Relaxed structures: C2/m CuAl(11-2) on Fd-3m La2Zr2O7(110)

3 cells of CuAl(11-2) on 2 of La2Zr2O7(110), with [021] along [001]; the film is strained by +3.1% and −1.2% in the plane and −0.5% along its normal. The learned potential PET-MAD placed the film on the substrate, for up to three pairs of terminations. DFT then relaxed up to 6 Å on each side of the interface, with the rest of the substrate held and the rest of the film rigid, and the same atoms of each slab alone.

The interface (75 Al, 75 Cu, 40 La, 140 O and 40 Zr atoms), relaxed in r2SCAN+rVV10:
370
Lattice="0 10.7837 0 -15.2505 0 0 0 0 46.08" pbc="T T F"
O -13.551 8.136 6.932
O -9.325 8.134 6.937
O -5.926 8.136 6.932
O -1.7 8.134 6.937
La -11.441 9.623 7.16
La -3.816 9.623 7.16
Zr -7.626 9.255 7.257
Zr 0 9.255 7.257
O -13.758 0.008 7.484
O -9.119 0.007 7.483
O -6.133 0.008 7.484
O -1.494 0.007 7.483
O -11.437 0.68 8.805
O -3.811 0.68 8.805
La -13.323 6.744 8.937
La -9.553 6.744 8.932
La -5.698 6.744 8.937
La -1.928 6.744 8.932
O -7.625 2.134 9.026
O 0 2.134 9.026
O -11.438 5.228 9.015
O -3.812 5.228 9.015
O -11.441 8.34 8.971
O -3.816 8.34 8.971
Zr -13.441 1.202 9.101
Zr -9.435 1.199 9.1
Zr -5.816 1.202 9.101
Zr -1.81 1.199 9.1
O -7.625 5.549 9.084
O 0 5.549 9.084
O -15.248 8.571 9.091
O -7.623 8.571 9.091
O -12.997 2.711 10.477
O -9.882 2.712 10.473
O -5.372 2.711 10.477
O -2.257 2.712 10.473
O -13.654 10.747 10.623
O -9.223 10.748 10.624
O -6.028 10.747 10.623
O -1.598 10.748 10.624
Zr -11.439 4.118 10.783
La -7.627 4.053 10.778
Zr -3.814 4.118 10.783
La -0.002 4.053 10.778
La -11.439 9.314 11.013
La -3.813 9.314 11.013
Zr -7.625 9.361 11.004
Zr 0 9.361 11.004
O -13.009 5.39 11.287
O -9.87 5.387 11.292
O -5.384 5.39 11.287
O -2.245 5.387 11.292
O -13.654 8.108 11.265
O -9.223 8.105 11.261
O -6.028 8.108 11.265
O -1.598 8.105 11.261
O -11.438 0 12.823
O -3.813 0 12.823
La -13.344 1.348 12.823
La -9.532 1.348 12.823
La -5.719 1.348 12.823
La -1.906 1.348 12.823
O -7.625 2.696 12.823
O 0 2.696 12.823
O -11.438 3.158 12.823
O -3.813 3.158 12.823
O -7.625 5.854 12.823
O 0 5.854 12.823
Zr -13.344 6.74 12.823
Zr -9.532 6.74 12.823
Zr -5.719 6.74 12.823
Zr -1.906 6.74 12.823
O -11.438 7.626 12.823
O -3.813 7.626 12.823
O -7.625 10.322 12.823
O 0 10.322 12.823
O -13.017 5.392 14.402
O -9.858 5.392 14.402
O -5.392 5.392 14.402
O -2.233 5.392 14.402
O -13.671 8.088 14.402
O -9.205 8.088 14.402
O -6.046 8.088 14.402
O -1.579 8.088 14.402
Zr -11.438 4.044 14.729
La -7.625 4.044 14.729
Zr -3.813 4.044 14.729
La 0 4.044 14.729
La -11.438 9.436 14.729
Zr -7.625 9.436 14.729
La -3.813 9.436 14.729
Zr 0 9.436 14.729
O -13.671 0 15.056
O -9.205 0 15.056
O -6.046 0 15.056
O -1.579 0 15.056
O -13.017 2.696 15.056
O -9.858 2.696 15.056
O -5.392 2.696 15.056
O -2.233 2.696 15.056
O -11.438 0.462 16.635
O -3.813 0.462 16.635
Zr -13.344 1.348 16.635
Zr -9.532 1.348 16.635
Zr -5.719 1.348 16.635
Zr -1.906 1.348 16.635
O -7.625 2.234 16.635
O 0 2.234 16.635
O -11.438 4.93 16.635
O -3.813 4.93 16.635
O -7.625 5.392 16.635
O 0 5.392 16.635
La -13.344 6.74 16.635
La -9.532 6.74 16.635
La -5.719 6.74 16.635
La -1.906 6.74 16.635
O -11.438 8.088 16.635
O -3.813 8.088 16.635
O -7.625 8.55 16.635
O 0 8.55 16.635
O -13.671 0 18.215
O -9.205 0 18.215
O -6.046 0 18.215
O -1.579 0 18.215
O -13.017 2.696 18.215
O -9.858 2.696 18.215
O -5.392 2.696 18.215
O -2.233 2.696 18.215
Zr -11.438 4.044 18.542
La -7.625 4.044 18.542
Zr -3.813 4.044 18.542
La 0 4.044 18.542
La -11.438 9.436 18.542
Zr -7.625 9.436 18.542
La -3.813 9.436 18.542
Zr 0 9.436 18.542
O -13.017 5.392 18.868
O -9.858 5.392 18.868
O -5.392 5.392 18.868
O -2.233 5.392 18.868
O -13.671 8.088 18.868
O -9.205 8.088 18.868
O -6.046 8.088 18.868
O -1.579 8.088 18.868
O -11.438 0 20.448
O -3.813 0 20.448
La -13.344 1.348 20.448
La -9.532 1.348 20.448
La -5.719 1.348 20.448
La -1.906 1.348 20.448
O -7.625 2.696 20.448
O 0 2.696 20.448
O -11.438 3.158 20.448
O -3.813 3.158 20.448
O -7.625 5.854 20.448
O 0 5.854 20.448
Zr -13.344 6.74 20.448
Zr -9.532 6.74 20.448
Zr -5.719 6.74 20.448
Zr -1.906 6.74 20.448
O -11.438 7.626 20.448
O -3.813 7.626 20.448
O -7.625 10.322 20.448
O 0 10.322 20.448
O -13.004 5.378 21.978
O -9.857 5.373 21.984
O -5.365 5.398 21.985
O -2.24 5.412 22.003
O -13.672 8.105 22.047
O -9.199 8.099 22.009
O -6.037 8.118 21.978
O -1.594 8.125 21.973
La -3.815 9.291 22.246
La -11.414 9.295 22.291
Zr -7.615 9.376 22.328
Zr -0.025 9.372 22.335
La -0.016 4.116 22.449
La -7.632 4.038 22.451
Zr -11.418 4.1 22.463
Zr -3.806 4.112 22.454
O -5.991 0.001 22.645
O -1.635 0.006 22.694
O -5.418 2.728 22.715
O -2.194 2.748 22.711
O -9.265 10.752 22.656
O -13.01 2.698 22.787
O -9.867 2.679 22.758
O -13.668 10.755 22.826
Zr -5.813 1.294 24.143
Zr -9.458 1.213 24.19
Zr -13.429 1.345 24.222
Zr -1.813 1.333 24.157
O -11.435 5.158 24.219
O -3.791 5.157 24.229
O -7.593 5.472 24.158
O -0.017 5.585 24.171
O -7.539 8.497 24.195
O -0.211 8.617 24.23
O -7.646 2.121 24.297
O -15.247 2.23 24.307
La -13.277 6.69 24.307
La -9.519 6.653 24.295
La -5.675 6.678 24.252
O -11.324 8.28 24.311
O -3.822 8.324 24.278
La -1.976 6.723 24.369
O -11.458 0.839 24.624
O -3.808 1.028 24.585
O -6.057 10.574 25.541
O -9.114 10.494 25.563
O -1.48 0.124 25.799
O -13.512 8.337 26.005
O -13.783 0.221 26.109
Zr -7.544 9.256 26.076
Zr -0.053 9.378 26.087
La -3.836 9.878 26.077
La -11.464 9.682 26.178
O -8.92 7.695 26.384
O -5.836 7.767 26.445
O -1.907 8.296 26.411
Cu -13.793 7.496 27.753
Al -13.969 0.632 27.913
Cu -8.735 3.809 27.932
Al -5.489 6.785 27.914
Cu -6.362 3.851 28.083
Al -9.053 7.443 28.125
Cu -1.21 0.35 28.159
Al -2.082 8.485 28.192
Al -7.651 1.677 28.277
Al -12.848 5.374 28.398
Cu -11.443 7.412 28.446
Al -0.279 2.708 28.478
Al -4.084 4.178 28.486
Cu -13.118 2.882 28.613
Cu -3.021 6.333 28.673
Cu -8.101 10.04 28.706
Cu -5.123 1.829 28.852
Al -10.701 2.852 28.865
Cu -10.279 5.375 28.932
Al -0.391 6.459 28.947
Cu -15.174 9.199 28.966
Al -5.75 10.14 28.994
Al -10.372 9.494 29.229
Al -2.669 1.926 29.334
Cu -3.35 10.373 29.275
Cu -12.018 0.718 29.398
Cu -1.831 4.361 29.432
Al -7.636 5.474 29.381
Cu -7.009 7.956 29.508
Al -12.87 9.022 29.497
Cu -4.4 8.094 29.781
Cu -9.492 0.893 29.961
Cu -14.591 4.393 30.016
Cu -7.05 0.848 30.604
Al -6.182 3.327 30.591
Cu -12.138 4.355 30.58
Cu -1.987 7.929 30.584
Al -1.115 10.563 30.628
Al -11.254 6.823 30.804
Al -13.607 2.254 30.944
Al -3.487 5.92 31.003
Cu -3.663 3.366 31.071
Cu -8.727 6.945 31.104
Al -8.457 9.584 31.105
Cu -13.873 10.533 31.091
Al -4.737 0.952 31.166
Al -9.797 4.503 31.167
Al -14.95 8.175 31.229
Cu -11.004 2.228 31.387
Cu -0.835 5.812 31.402
Cu -5.913 9.4 31.408
Al -1.056 3.245 31.505
Al -6.064 6.879 31.508
Al -11.29 10.513 31.568
Al -8.468 2.199 31.941
Al -13.567 5.78 31.918
Al -3.392 9.382 31.9
Cu -2.526 1.203 31.988
Cu -7.568 4.8 31.955
Cu -12.706 8.373 32.019
Cu -0.043 1.208 32.513
Cu -5.114 4.803 32.52
Cu -10.201 8.42 32.505
Al -6.847 0.178 33.104
Cu -12.803 1.203 33.065
Al -11.931 3.773 33.104
Cu -2.636 4.797 33.065
Al -1.764 7.368 33.104
Cu -7.72 8.392 33.065
Al -4.15 2.728 33.483
Al -9.233 6.323 33.483
Al -14.317 9.917 33.483
Cu -4.289 0.169 33.607
Cu -9.373 3.763 33.607
Cu -14.456 7.358 33.607
Al -10.543 1.397 33.76
Al -0.376 4.992 33.76
Al -5.46 8.586 33.76
Cu -1.552 2.625 33.911
Cu -6.636 6.22 33.911
Cu -11.719 9.814 33.911
Al -1.689 0.065 34.036
Al -6.772 3.66 34.036
Al -11.856 7.255 34.036
Al -14.242 2.615 34.418
Al -4.075 6.209 34.418
Al -9.158 9.804 34.418
Cu -8.277 1.598 34.455
Cu -13.36 5.192 34.455
Cu -3.193 8.787 34.455
Cu -5.804 1.575 34.983
Cu -10.888 5.169 34.983
Cu -0.721 8.764 34.983
Cu -3.299 1.581 35.517
Cu -8.383 5.176 35.517
Cu -13.466 8.771 35.517
Al -12.616 0.58 35.612
Al -2.449 4.175 35.612
Al -7.532 7.769 35.612
Al -9.886 3.126 36.005
Al -14.97 6.72 36.005
Al -4.803 10.315 36.005
Cu -10.072 0.56 36.063
Cu -15.155 4.155 36.063
Cu -4.988 7.75 36.063
Al -1.049 1.818 36.264
Al -6.133 5.413 36.264
Al -11.216 9.007 36.264
Cu -7.297 3.045 36.417
Cu -12.38 6.64 36.417
Cu -2.213 10.234 36.417
Al -7.437 0.488 36.543
Al -12.521 4.083 36.543
Al -2.354 7.678 36.543
Al -4.779 3.017 36.791
Al -9.863 6.612 36.791
Al -14.947 10.207 36.791
Cu -14.02 2.026 36.931
Cu -3.853 5.62 36.931
Cu -8.937 9.215 36.931
Cu -11.56 1.919 37.576
Cu -1.393 5.513 37.576
Cu -6.477 9.108 37.576
Cu -9.093 1.941 38.023
Cu -14.177 5.535 38.023
Cu -4.01 9.13 38.023
Al -2.99 1.123 38.12
Al -8.073 4.717 38.12
Al -13.157 8.312 38.12
Al -0.347 3.449 38.515
Al -5.431 7.043 38.515
Al -10.514 10.638 38.515
Cu -0.545 0.941 38.575
Cu -5.629 4.535 38.575
Cu -10.712 8.13 38.575
Al -13.224 0.615 38.84
Al -3.057 4.21 38.84
Al -8.14 7.805 38.84
Al -5.453 0.129 38.921
Al -6.954 2.341 38.942
Cu -13.073 3.464 38.852
Al -10.536 3.724 38.921
Al -12.037 5.936 38.942
Cu -2.906 7.059 38.852
Al -0.369 7.318 38.921
Al -1.87 9.53 38.942
Cu -7.989 10.654 38.852
Cu -4.61 2.404 39.251
Cu -9.694 5.999 39.251
Cu -14.777 9.594 39.251

The strained slab of C2/m CuAl(11-2) alone (75 Al and 75 Cu atoms), relaxed in r2SCAN+rVV10:
150
Lattice="0 10.7837 0 -15.2505 0 0 0 0 25.6" pbc="T T F"
Cu -8.708 3.739 7.228
Cu -13.797 7.389 7.164
Cu -6.313 3.867 7.444
Cu -11.405 7.493 7.429
Al -2.388 8.707 7.382
Cu -1.284 0.271 7.505
Al -7.556 1.659 7.499
Al -12.704 5.303 7.529
Al -14.151 0.476 7.73
Al -0.322 2.69 7.676
Al -3.976 4.062 7.73
Al -5.409 6.279 7.671
Al -9.064 7.648 7.744
Al -10.497 9.884 7.662
Cu -13.167 2.832 7.826
Cu -2.991 6.384 7.795
Cu -8.079 10.007 7.798
Al -10.75 2.911 8.091
Cu -10.23 5.429 8.104
Al -0.561 6.511 8.094
Cu -0.029 9.041 8.12
Al -5.691 10.12 8.107
Cu -5.093 1.81 8.156
Al -2.632 1.933 8.63
Cu -11.981 0.784 8.67
Cu -1.804 4.388 8.678
Al -7.723 5.432 8.653
Cu -6.893 7.962 8.663
Al -12.799 9.034 8.652
Cu -3.379 10.442 8.774
Cu -9.472 0.884 9.097
Cu -14.569 4.469 9.119
Cu -4.381 8.101 9.057
Cu -7.064 0.792 9.813
Cu -12.134 4.381 9.793
Cu -1.969 7.982 9.805
Al -6.16 3.309 9.879
Al -11.229 6.904 9.866
Al -1.041 10.486 9.921
Al -13.623 2.309 10.172
Al -3.45 5.926 10.164
Al -8.533 9.492 10.151
Cu -3.635 3.372 10.329
Cu -8.709 6.949 10.317
Cu -13.792 10.546 10.303
Al -9.819 4.521 10.382
Al -14.908 8.116 10.391
Al -4.778 0.964 10.458
Cu -10.987 2.225 10.598
Cu -0.813 5.815 10.61
Cu -5.942 9.396 10.61
Al -1.008 3.256 10.716
Al -6.068 6.868 10.713
Al -11.16 10.459 10.715
Al -8.469 2.195 11.123
Al -13.537 5.787 11.118
Cu -2.508 1.186 11.181
Cu -7.584 4.787 11.184
Cu -12.669 8.376 11.176
Al -3.398 9.356 11.155
Cu -0.021 1.211 11.73
Cu -5.099 4.816 11.733
Cu -10.184 8.402 11.728
Al -6.835 0.174 12.303
Cu -12.791 1.198 12.264
Al -11.918 3.769 12.303
Cu -2.624 4.793 12.264
Al -1.751 7.363 12.303
Cu -7.708 8.388 12.264
Al -4.138 2.724 12.682
Al -9.221 6.318 12.682
Al -14.305 9.913 12.682
Cu -4.277 0.165 12.806
Cu -9.36 3.759 12.806
Cu -14.444 7.354 12.806
Al -10.531 1.393 12.959
Al -0.364 4.987 12.959
Al -5.448 8.582 12.959
Cu -1.54 2.621 13.11
Cu -6.623 6.215 13.11
Cu -11.707 9.81 13.11
Al -1.676 0.061 13.236
Al -6.76 3.656 13.236
Al -11.843 7.25 13.236
Al -14.229 2.61 13.617
Al -4.062 6.205 13.617
Al -9.146 9.8 13.617
Cu -8.264 1.593 13.654
Cu -13.348 5.188 13.654
Cu -3.181 8.783 13.654
Cu -5.792 1.571 14.182
Cu -10.875 5.165 14.182
Cu -0.708 8.76 14.182
Cu -3.287 1.577 14.716
Cu -8.37 5.172 14.716
Cu -13.454 8.766 14.716
Al -12.603 0.576 14.812
Al -2.436 4.17 14.812
Al -7.52 7.765 14.812
Al -9.874 3.121 15.204
Al -14.958 6.716 15.204
Al -4.791 10.31 15.204
Cu -10.06 0.556 15.262
Cu -15.143 4.151 15.262
Cu -4.976 7.745 15.262
Al -1.037 1.814 15.463
Al -6.12 5.409 15.463
Al -11.204 9.003 15.463
Cu -7.284 3.041 15.616
Cu -12.368 6.635 15.616
Cu -2.201 10.23 15.616
Al -7.425 0.484 15.742
Al -12.509 4.079 15.742
Al -2.341 7.673 15.742
Al -4.767 3.013 15.99
Al -9.851 6.608 15.99
Al -14.934 10.202 15.99
Cu -14.008 2.022 16.13
Cu -3.841 5.616 16.13
Cu -8.924 9.211 16.13
Cu -11.548 1.915 16.775
Cu -1.381 5.509 16.775
Cu -6.465 9.104 16.775
Cu -9.081 1.937 17.222
Cu -14.165 5.531 17.222
Cu -3.998 9.126 17.222
Al -2.978 1.118 17.319
Al -8.061 4.713 17.319
Al -13.145 8.307 17.319
Al -0.335 3.445 17.714
Al -5.419 7.039 17.714
Al -10.502 10.634 17.714
Cu -0.533 0.936 17.774
Cu -5.617 4.531 17.774
Cu -10.7 8.126 17.774
Al -13.212 0.611 18.039
Al -3.045 4.206 18.039
Al -8.128 7.8 18.039
Al -5.441 0.125 18.12
Al -6.941 2.337 18.141
Cu -13.06 3.46 18.05
Al -10.524 3.72 18.12
Al -12.025 5.932 18.141
Cu -2.893 7.055 18.05
Al -0.357 7.314 18.12
Al -1.858 9.526 18.141
Cu -7.977 10.649 18.05
Cu -4.598 2.4 18.45
Cu -9.681 5.995 18.45
Cu -14.765 9.589 18.45

The interface (75 Al, 75 Cu, 40 La, 140 O and 40 Zr atoms), relaxed in r2SCAN+rVV10:
370
Lattice="0 10.7837 0 -15.2505 0 0 0 0 46.08" pbc="T T F"
O -13.551 8.136 6.84
O -9.325 8.134 6.846
O -5.926 8.136 6.84
O -1.7 8.134 6.846
La -11.441 9.623 7.068
La -3.816 9.623 7.068
Zr -7.626 9.255 7.165
Zr 0 9.255 7.165
O -13.758 0.008 7.393
O -9.119 0.007 7.392
O -6.133 0.008 7.393
O -1.494 0.007 7.392
O -11.437 0.68 8.713
O -3.811 0.68 8.713
La -13.323 6.744 8.846
La -9.553 6.744 8.84
La -5.698 6.744 8.846
La -1.928 6.744 8.84
O -7.625 2.134 8.934
O 0 2.134 8.934
O -11.438 5.228 8.923
O -3.812 5.228 8.923
O -11.441 8.34 8.879
O -3.816 8.34 8.879
Zr -13.441 1.202 9.009
Zr -9.435 1.199 9.008
Zr -5.816 1.202 9.009
Zr -1.81 1.199 9.008
O -7.625 5.549 8.992
O 0 5.549 8.992
O -15.248 8.571 8.999
O -7.623 8.571 8.999
O -12.997 2.711 10.385
O -9.882 2.712 10.381
O -5.372 2.711 10.385
O -2.257 2.712 10.381
O -13.654 10.747 10.531
O -9.223 10.748 10.533
O -6.028 10.747 10.531
O -1.598 10.748 10.533
Zr -11.439 4.118 10.692
La -7.627 4.053 10.686
Zr -3.814 4.118 10.692
La -0.002 4.053 10.686
La -11.439 9.314 10.921
La -3.813 9.314 10.921
Zr -7.625 9.361 10.912
Zr 0 9.361 10.912
O -13.009 5.39 11.195
O -9.87 5.387 11.2
O -5.384 5.39 11.195
O -2.245 5.387 11.2
O -13.654 8.108 11.173
O -9.223 8.105 11.169
O -6.028 8.108 11.173
O -1.598 8.105 11.169
O -11.438 0 12.731
O -3.813 0 12.731
La -13.344 1.348 12.731
La -9.532 1.348 12.731
La -5.719 1.348 12.731
La -1.906 1.348 12.731
O -7.625 2.696 12.731
O 0 2.696 12.731
O -11.438 3.158 12.731
O -3.813 3.158 12.731
O -7.625 5.854 12.731
O 0 5.854 12.731
Zr -13.344 6.74 12.731
Zr -9.532 6.74 12.731
Zr -5.719 6.74 12.731
Zr -1.906 6.74 12.731
O -11.438 7.626 12.731
O -3.813 7.626 12.731
O -7.625 10.322 12.731
O 0 10.322 12.731
O -13.017 5.392 14.31
O -9.858 5.392 14.31
O -5.392 5.392 14.31
O -2.233 5.392 14.31
O -13.671 8.088 14.31
O -9.205 8.088 14.31
O -6.046 8.088 14.31
O -1.579 8.088 14.31
Zr -11.438 4.044 14.637
La -7.625 4.044 14.637
Zr -3.813 4.044 14.637
La 0 4.044 14.637
La -11.438 9.436 14.637
Zr -7.625 9.436 14.637
La -3.813 9.436 14.637
Zr 0 9.436 14.637
O -13.671 0 14.964
O -9.205 0 14.964
O -6.046 0 14.964
O -1.579 0 14.964
O -13.017 2.696 14.964
O -9.858 2.696 14.964
O -5.392 2.696 14.964
O -2.233 2.696 14.964
O -11.438 0.462 16.544
O -3.813 0.462 16.544
Zr -13.344 1.348 16.544
Zr -9.532 1.348 16.544
Zr -5.719 1.348 16.544
Zr -1.906 1.348 16.544
O -7.625 2.234 16.544
O 0 2.234 16.544
O -11.438 4.93 16.544
O -3.813 4.93 16.544
O -7.625 5.392 16.544
O 0 5.392 16.544
La -13.344 6.74 16.544
La -9.532 6.74 16.544
La -5.719 6.74 16.544
La -1.906 6.74 16.544
O -11.438 8.088 16.544
O -3.813 8.088 16.544
O -7.625 8.55 16.544
O 0 8.55 16.544
O -13.671 0 18.123
O -9.205 0 18.123
O -6.046 0 18.123
O -1.579 0 18.123
O -13.017 2.696 18.123
O -9.858 2.696 18.123
O -5.392 2.696 18.123
O -2.233 2.696 18.123
Zr -11.438 4.044 18.45
La -7.625 4.044 18.45
Zr -3.813 4.044 18.45
La 0 4.044 18.45
La -11.438 9.436 18.45
Zr -7.625 9.436 18.45
La -3.813 9.436 18.45
Zr 0 9.436 18.45
O -13.017 5.392 18.777
O -9.858 5.392 18.777
O -5.392 5.392 18.777
O -2.233 5.392 18.777
O -13.671 8.088 18.777
O -9.205 8.088 18.777
O -6.046 8.088 18.777
O -1.579 8.088 18.777
O -11.438 0 20.356
O -3.813 0 20.356
La -13.344 1.348 20.356
La -9.532 1.348 20.356
La -5.719 1.348 20.356
La -1.906 1.348 20.356
O -7.625 2.696 20.356
O 0 2.696 20.356
O -11.438 3.158 20.356
O -3.813 3.158 20.356
O -7.625 5.854 20.356
O 0 5.854 20.356
Zr -13.344 6.74 20.356
Zr -9.532 6.74 20.356
Zr -5.719 6.74 20.356
Zr -1.906 6.74 20.356
O -11.438 7.626 20.356
O -3.813 7.626 20.356
O -7.625 10.322 20.356
O 0 10.322 20.356
O -9.179 8.162 21.85
O -13.007 5.399 21.906
O -9.877 5.384 21.891
O -5.397 5.409 21.917
O -2.266 5.392 21.89
O -13.638 8.116 21.91
O -6.044 8.101 21.943
O -1.587 8.118 21.887
La -11.386 9.255 22.189
La -3.814 9.291 22.169
Zr -15.232 9.386 22.207
Zr -7.616 9.377 22.249
La -7.645 4.136 22.34
La -15.241 4.034 22.354
Zr -11.445 4.121 22.358
Zr -3.83 4.095 22.355
O -13.603 10.781 22.523
O -1.634 10.773 22.54
O -13.036 2.715 22.618
O -5.433 2.74 22.61
O -2.218 2.717 22.621
O -5.969 10.778 22.61
O -9.855 2.725 22.686
O -9.233 10.776 22.704
Zr -13.42 1.263 24.048
Zr -1.83 1.27 24.048
O -0.011 8.453 24.04
Zr -5.794 1.334 24.068
Zr -9.45 1.358 24.117
O -3.852 5.147 24.133
O 0.001 5.481 24.057
O -7.642 5.584 24.101
La -1.941 6.656 24.107
O 0.001 2.126 24.208
O -7.621 2.213 24.208
O -11.459 5.121 24.168
La -13.339 6.675 24.187
O -3.854 8.269 24.22
O -7.588 8.684 24.208
La -5.674 6.684 24.273
O -11.354 8.227 24.262
O -11.428 0.912 24.538
O -3.815 1.035 24.505
La -9.622 6.535 24.618
O -13.758 10.507 25.337
O -1.63 10.509 25.409
O -6.074 0.064 25.693
Zr -0.095 9.257 25.877
O -9.069 0.22 25.97
Zr -7.554 9.434 26.044
La -11.58 9.723 26.031
La -3.865 9.77 26.031
O -1.479 7.693 26.223
O -13.675 7.894 26.265
O -9.104 8.085 26.454
O -5.935 8.213 26.508
Al -8.872 0.906 27.7
Al -1.828 6.864 27.763
Cu -9.627 3.307 27.879
Al -13.758 7.876 28.044
Al -3.411 4.442 28.126
Cu -6.203 0.769 28.164
Al -7.258 3.09 28.2
Al -11.019 5.34 28.167
Cu -4.164 6.698 28.188
Cu -14.634 10.468 28.169
Al -0.911 1.53 28.29
Cu -0.958 4.216 28.338
Al -8.989 7.843 28.27
Al -6.076 8.167 28.347
Cu -8.423 5.346 28.602
Cu -11.368 7.915 28.629
Cu -13.597 1.794 28.675
Al -13.717 4.267 28.685
Al -3.602 0.644 28.827
Cu -3.315 8.844 28.854
Al -12.498 10.162 28.929
Al -11.114 1.791 29.047
Cu -5.035 2.794 29.102
Al -5.918 5.352 29.068
Cu 0.001 6.321 29.246
Al -0.879 9.057 29.225
Cu -10.144 10.03 29.183
Cu -7.693 9.86 29.259
Cu -2.556 2.742 29.692
Cu -12.756 6.297 29.75
Cu -5.274 9.949 30.135
Al -9.428 3.866 30.341
Cu -10.246 6.386 30.309
Cu -0.1 2.802 30.351
Al -4.391 7.438 30.549
Al -14.477 0.355 30.599
Al -6.669 1.253 30.556
Al -1.587 4.856 30.674
Cu -6.889 3.806 30.751
Cu -1.85 7.406 30.778
Al -13.022 2.641 30.944
Al -7.946 6.269 30.871
Cu -11.797 0.219 31.004
Al -11.754 8.329 30.951
Al -2.979 9.797 31.046
Cu -9.144 8.562 31.068
Al -9.226 0.278 31.224
Cu -4.097 1.359 31.16
Al -4.274 3.894 31.216
Cu -14.22 4.923 31.178
Al -14.469 7.471 31.271
Al -6.69 8.632 31.622
Al -1.571 1.387 31.652
Cu -10.779 2.39 31.696
Al -11.667 4.97 31.672
Cu -0.674 9.551 31.73
Cu -5.776 5.91 31.751
Cu -8.319 2.346 32.209
Cu -3.263 5.923 32.267
Cu -13.43 9.536 32.293
Cu -5.875 2.354 32.76
Al -15.167 3.395 32.849
Cu -0.802 5.971 32.78
Al -10.033 6.993 32.84
Al -5.051 10.608 32.825
Cu -10.93 9.556 32.867
Al -12.455 0.832 33.228
Al -7.371 4.427 33.228
Al -2.288 8.021 33.228
Cu -12.594 3.391 33.352
Cu -7.511 6.986 33.352
Cu -2.427 10.581 33.352
Al -3.598 2.163 33.505
Al -13.765 5.758 33.505
Al -8.681 9.352 33.505
Cu -9.857 0.935 33.657
Cu -4.774 4.53 33.657
Cu -14.941 8.124 33.657
Al -9.993 3.495 33.782
Al -4.91 7.089 33.782
Al -15.077 10.684 33.782
Al -7.296 0.946 34.164
Cu -1.338 1.967 34.205
Al -2.213 4.54 34.164
Cu -11.505 5.561 34.205
Al -12.38 8.135 34.164
Cu -6.421 9.156 34.205
Cu -14.105 1.98 34.731
Cu -9.021 5.575 34.731
Cu -3.938 9.17 34.731
Cu -11.609 1.974 35.265
Al -5.671 2.967 35.334
Cu -6.526 5.568 35.265
Al -0.588 6.561 35.334
Cu -1.442 9.163 35.265
Al -10.755 10.156 35.334
Al -2.952 0.445 35.742
Al -13.119 4.04 35.742
Al -8.035 7.634 35.742
Cu -3.128 3.015 35.839
Cu -13.295 6.609 35.839
Cu -8.211 10.204 35.839
Al -9.378 1.707 36.046
Al -4.295 5.302 36.046
Al -14.462 8.896 36.046
Cu -0.326 0.531 36.132
Cu -10.493 4.126 36.132
Cu -5.41 7.72 36.132
Al -0.49 3.095 36.273
Al -10.657 6.69 36.273
Al -5.574 10.284 36.273
Al -13.046 0.507 36.571
Al -7.962 4.101 36.571
Al -2.879 7.696 36.571
Cu -7.077 1.565 36.672
Cu -1.993 5.16 36.672
Cu -12.16 8.754 36.672
Cu -4.623 1.666 37.303
Cu -14.79 5.26 37.303
Cu -9.707 8.855 37.303
Cu -2.128 1.587 37.767
Al -11.461 2.637 37.789
Cu -12.295 5.181 37.767
Al -6.377 6.231 37.789
Cu -7.212 8.776 37.767
Al -1.294 9.826 37.789
Cu -8.95 2.648 38.308
Cu -3.867 6.243 38.308
Cu -14.034 9.837 38.308
Al -8.497 0.093 38.355
Al -3.413 3.687 38.355
Al -13.58 7.282 38.355
Cu -6.054 0.049 38.611
Cu -0.97 3.643 38.611
Cu -11.137 7.238 38.611
Al -15.208 1.258 38.657
Al -13.795 3.489 38.727
Al -10.124 4.853 38.657
Al -8.711 7.084 38.727
Al -5.04 8.447 38.657
Al -3.628 10.678 38.727
Al -6.452 2.535 38.898
Al -1.369 6.129 38.898
Al -11.536 9.724 38.898
Cu -12.862 1.116 39.017
Cu -7.779 4.71 39.017
Cu -2.695 8.305 39.017
Cu -10.462 1.029 39.305
Cu -5.379 4.624 39.305
Cu -0.295 8.219 39.305
